Relaxed structures: Fm-3m KCl(110) on F-43m BeSe(110)

2 cells of KCl(110) on 3 of BeSe(110), with [001] along [1-1-2]; the film is strained by +1.2% and +1.2% in the plane and −0.8% along its normal. The learned potential PET-MAD placed the film on the substrate, for up to three pairs of terminations. DFT then relaxed up to 6 Å on each side of the interface, with the rest of the substrate held and the rest of the film rigid, and the same atoms of each slab alone.

The interface (30 Be, 18 Cl, 18 K and 30 Se atoms), relaxed in r2SCAN+rVV10:
96
Lattice="3.6455 5.1555 0 -7.291 5.1555 0 0 0 50.4" pbc="T T F"
Se 0.002 1.208 6.957
Se -3.643 6.363 6.957
Se 0.002 6.363 6.957
Be -1.821 2.209 7.505
Be -5.466 7.365 7.505
Be -1.821 7.365 7.505
Be 0.003 0.011 8.835
Be -3.643 5.167 8.835
Be 0.003 5.167 8.835
Se -5.467 3.871 8.897
Se -1.821 3.871 8.897
Se 1.824 3.871 8.897
Se 0.001 1.28 10.704
Be -1.821 2.573 10.726
Se -3.645 6.436 10.704
Se 0.001 6.436 10.704
Be -5.467 7.729 10.726
Be -1.821 7.729 10.726
Be 0 0 12.525
Se -5.468 3.867 12.525
Se -1.823 3.867 12.525
Se 1.823 3.867 12.525
Be -3.646 5.155 12.525
Be 0 5.155 12.525
Se 0 1.289 14.348
Be -1.823 2.578 14.348
Be 1.823 2.578 14.348
Se -3.646 6.444 14.348
Se 0 6.444 14.348
Be -1.823 7.733 14.348
Be 0 0 16.171
Se -5.468 3.867 16.171
Se -1.823 3.867 16.171
Se 1.823 3.867 16.171
Be -3.646 5.155 16.171
Be 0 5.155 16.171
Se 0 1.289 17.994
Be -1.823 2.578 17.994
Be 1.823 2.578 17.994
Se -3.646 6.444 17.994
Se 0 6.444 17.994
Be -1.823 7.733 17.994
Be -0.002 0.006 19.832
Se -1.817 3.864 19.803
Se 1.824 3.861 19.816
Be -3.651 5.145 19.785
Be 0.009 5.147 19.788
Se -1.828 9.012 19.822
Be -1.781 2.557 21.627
Se -3.669 6.47 21.616
Se 0.016 6.464 21.605
Se 0.01 1.267 21.67
Be 1.782 2.608 21.682
Be -1.819 7.733 21.675
Be -3.688 4.751 22.901
Be 0.024 4.91 23.095
Se -1.833 3.855 23.439
Se 1.811 3.819 23.533
Be -3.634 10.233 23.489
Se -1.812 8.906 23.552
Cl 0.135 0.86 25.28
K -4.284 6.819 25.711
Cl 0.305 6.3 26.167
K -1.075 3.549 26.36
K 2.555 5.37 28.084
Cl -2.951 5.298 28.158
K -1.045 7.858 28.245
Cl 1.032 2.686 28.291
K -0.93 4.077 30.348
Cl -2.85 9.192 30.34
K -4.618 6.572 30.428
Cl 0.87 6.675 30.373
Cl 0.86 2.767 32.559
Cl -2.786 5.345 32.559
K 2.683 5.345 32.559
K -0.963 7.922 32.559
K -0.963 4.056 34.747
K -4.608 6.633 34.747
Cl 0.86 6.633 34.747
Cl -2.786 9.211 34.747
Cl 0.86 2.767 36.936
Cl -2.786 5.345 36.936
K 2.683 5.345 36.936
K -0.963 7.922 36.936
K -0.963 4.056 39.124
K -4.608 6.633 39.124
Cl 0.86 6.633 39.124
Cl -2.786 9.211 39.124
Cl 0.86 2.771 41.343
Cl -2.785 5.349 41.343
K 2.688 5.349 41.35
K -0.958 7.926 41.35
K -0.967 4.057 43.401
K -4.613 6.635 43.401
Cl 0.861 6.63 43.451
Cl -2.785 9.208 43.451

The strained slab of Fm-3m KCl(110) alone (18 Cl and 18 K atoms), relaxed in r2SCAN+rVV10:
36
Lattice="3.6455 5.1555 0 -7.291 5.1555 0 0 0 30.72" pbc="T T F"
K -0.953 4.08 6.718
K -4.608 6.641 6.72
Cl 0.873 6.652 6.656
Cl -2.79 9.208 6.663
Cl 0.862 2.775 8.781
Cl -2.783 5.353 8.783
K 2.686 5.354 8.76
K -0.953 7.934 8.757
K -0.953 4.05 10.999
K -4.602 6.639 11.003
Cl 0.863 6.637 10.982
Cl -2.78 9.218 10.984
Cl 0.863 2.768 13.171
Cl -2.782 5.346 13.171
K 2.686 5.346 13.171
K -0.959 7.924 13.171
K -0.959 4.057 15.36
K -4.605 6.635 15.36
Cl 0.863 6.635 15.36
Cl -2.782 9.213 15.36
Cl 0.863 2.768 17.548
Cl -2.782 5.346 17.548
K 2.686 5.346 17.548
K -0.959 7.924 17.548
K -0.959 4.057 19.737
K -4.605 6.635 19.737
Cl 0.863 6.635 19.737
Cl -2.782 9.213 19.737
Cl 0.863 2.773 21.956
Cl -2.782 5.351 21.956
K 2.691 5.351 21.963
K -0.954 7.928 21.963
K -0.963 4.059 24.013
K -4.609 6.637 24.013
Cl 0.864 6.632 24.064
Cl -2.781 9.209 24.064
